Relaxed structures: I4/m Nb5Te4(110) on I4/mmm In(001)

4 cells of Nb5Te4(110) on 10 of In(001), with [001] along [120]; the film is strained by +1.2% and +0.3% in the plane and −0.4% along its normal. The learned potential PET-MAD placed the film on the substrate, for up to three pairs of terminations. DFT then relaxed up to 6 Å on each side of the interface, with the rest of the substrate held and the rest of the film rigid, and the same atoms of each slab alone.

The interface (50 In, 40 Nb and 32 Te atoms), relaxed in r2SCAN+rVV10:
122
Lattice="3.307 6.614 0 -13.228 6.614 0 0 0 38.4" pbc="T T F"
In -6.613 3.306 7.095
In -3.306 3.306 7.095
In 0.001 3.306 7.095
In -13.227 6.613 7.095
In -9.92 6.613 7.095
In -6.613 6.613 7.095
In -3.306 6.613 7.095
In 0.001 6.613 7.095
In -9.92 9.92 7.095
In -6.613 9.92 7.095
In -1.652 1.648 9.453
In -8.266 4.955 9.453
In -4.959 4.955 9.453
In -1.652 4.955 9.453
In 1.655 4.955 9.453
In -11.573 8.262 9.453
In -8.266 8.262 9.453
In -4.959 8.262 9.453
In -1.652 8.262 9.453
In -8.266 11.569 9.453
In 0 0 11.809
In -6.614 3.307 11.809
In -3.307 3.307 11.809
In 0 3.307 11.809
In -9.921 6.614 11.809
In -6.614 6.614 11.809
In -3.307 6.614 11.809
In 0 6.614 11.809
In -9.921 9.921 11.809
In -6.614 9.921 11.809
In -1.784 8.183 14.143
In -5.071 8.268 14.108
In -8.087 11.41 14.104
In -4.73 4.936 14.203
In -1.62 4.952 14.222
In -8.722 8.206 14.174
In -11.934 8.439 14.221
In -7.841 5.097 14.275
In 1.621 5.135 14.305
In -1.972 1.659 14.384
In -6.37 3.312 16.43
In -12.293 6.473 16.485
In -3.569 6.794 16.541
In -0.429 3.321 16.567
In -0.342 6.704 16.649
In -6.722 8.229 16.565
In -10.265 10.219 16.56
In -6.239 11.126 16.661
In -3.416 3.509 16.971
In -9.475 7.41 17.203
Te -6.243 5.608 18.798
Te -0.61 0.676 18.95
Te 1.077 4.071 19.235
Te -4.804 9.027 19.218
Nb -1.655 3.22 19.518
Nb -7.495 8.03 19.529
Nb -8.924 5.177 19.562
Nb 0.034 6.685 19.596
Te -8.387 10.855 19.828
Te -2.69 5.869 19.923
Te -4.397 2.614 20.05
Te -10.22 7.602 20.165
Nb -6.608 3.985 21.132
Nb -5.113 6.853 21.109
Nb 0.618 1.97 21.158
Nb 2.604 5.545 21.18
Nb -2.077 1.458 21.718
Nb -0.442 4.764 21.677
Nb -6.233 9.749 21.659
Nb -7.868 6.432 21.753
Nb -3.303 4.201 22.137
Nb -10.814 5.684 22.141
Nb -1.614 7.354 22.142
Nb -8.977 9.218 22.127
Te -3.964 8.596 23.126
Te -11.386 10.259 23.182
Te -5.565 5.281 23.39
Te -13.003 6.925 23.404
Nb -0.826 2.901 23.899
Nb -8.267 4.555 23.899
Nb 0.827 6.208 23.899
Nb -6.613 7.862 23.899
Te -3.576 2.218 24.202
Te -1.922 5.525 24.202
Te -9.363 7.178 24.202
Te -7.71 10.485 24.202
Te 0.222 2.41 26.427
Te -7.219 4.064 26.427
Te 1.876 5.717 26.427
Te -5.565 7.371 26.427
Nb -2.525 1.733 26.728
Nb -0.872 5.04 26.728
Nb -8.312 6.694 26.728
Nb -6.659 10.001 26.728
Te -3.59 4.323 27.228
Te -11.031 5.977 27.228
Te -1.937 7.63 27.228
Te -9.377 9.284 27.228
Nb -0.075 0.499 28.511
Nb 1.578 3.806 28.511
Nb -5.863 5.46 28.511
Nb -4.209 8.767 28.511
Nb -1.332 3.201 28.841
Nb -8.773 4.855 28.841
Nb 0.322 6.508 28.841
Nb -7.119 8.162 28.841
Nb -4.187 2.557 29.373
Nb -2.534 5.864 29.373
Nb -9.974 7.517 29.373
Nb -8.321 10.824 29.373
Te -6.398 3.659 30.718
Te -4.745 6.966 30.718
Te -12.185 8.62 30.718
Te -10.532 11.927 30.718
Nb -1.682 1.303 30.768
Nb -0.029 4.61 30.768
Nb -7.47 6.264 30.768
Nb -5.816 9.571 30.768
Te -2.696 3.876 31.464
Te -10.137 5.529 31.464
Te -1.043 7.183 31.464
Te -8.483 8.837 31.464

The strained slab of I4/m Nb5Te4(110) alone (40 Nb and 32 Te atoms), relaxed in r2SCAN+rVV10:
72
Lattice="3.307 6.614 0 -13.228 6.614 0 0 0 25.92" pbc="T T F"
Te -6.474 5.73 6.412
Te -4.965 9.097 6.755
Te -0.676 0.743 7.095
Te 0.839 4.154 7.062
Nb -8.982 5.134 7.526
Nb -7.505 8.081 7.524
Te -4.63 2.747 7.666
Nb -0.127 6.841 7.72
Nb -1.879 3.276 7.755
Te -2.858 5.966 7.804
Te -8.463 10.841 7.756
Te -10.229 7.607 7.961
Nb -6.917 4.099 8.833
Nb -5.429 7.038 8.819
Nb 0.782 2.153 9.14
Nb 2.497 5.314 9.14
Nb -6.289 9.748 9.513
Nb -1.983 1.371 9.695
Nb -0.381 4.775 9.656
Nb -7.997 6.492 9.689
Nb -3.201 3.988 9.892
Nb -1.453 7.439 9.9
Nb -10.825 5.694 10.032
Nb -9.098 9.235 10.04
Te -4.001 8.621 10.893
Te -5.633 5.299 11.097
Te -12.993 6.912 11.262
Te -11.372 10.241 11.293
Nb -0.844 2.901 11.809
Nb -8.285 4.555 11.809
Nb 0.809 6.208 11.809
Nb -6.632 7.862 11.809
Te -3.594 2.218 12.111
Te -1.941 5.525 12.111
Te -9.381 7.178 12.111
Te -7.728 10.485 12.111
Te 0.204 2.411 14.336
Te -7.237 4.064 14.336
Te 1.857 5.718 14.336
Te -5.583 7.371 14.336
Nb -2.543 1.733 14.637
Nb -0.89 5.04 14.637
Nb -8.331 6.694 14.637
Nb -6.677 10.001 14.637
Te -3.608 4.324 15.137
Te -11.049 5.977 15.137
Te -1.955 7.631 15.137
Te -9.396 9.284 15.137
Nb -0.094 0.5 16.42
Nb 1.56 3.807 16.42
Nb -5.881 5.46 16.42
Nb -4.227 8.767 16.42
Nb -1.35 3.201 16.75
Nb -8.791 4.855 16.75
Nb 0.304 6.508 16.75
Nb -7.137 8.162 16.75
Nb -4.205 2.557 17.282
Nb -2.552 5.864 17.282
Nb -9.993 7.518 17.282
Nb -8.339 10.825 17.282
Te -6.417 3.659 18.627
Te -4.763 6.966 18.627
Te -12.204 8.62 18.627
Te -10.55 11.927 18.627
Nb -1.7 1.304 18.677
Nb -0.047 4.611 18.677
Nb -7.488 6.264 18.677
Nb -5.834 9.571 18.677
Te -2.714 3.876 19.373
Te -10.155 5.53 19.373
Te -1.061 7.183 19.373
Te -8.502 8.837 19.373
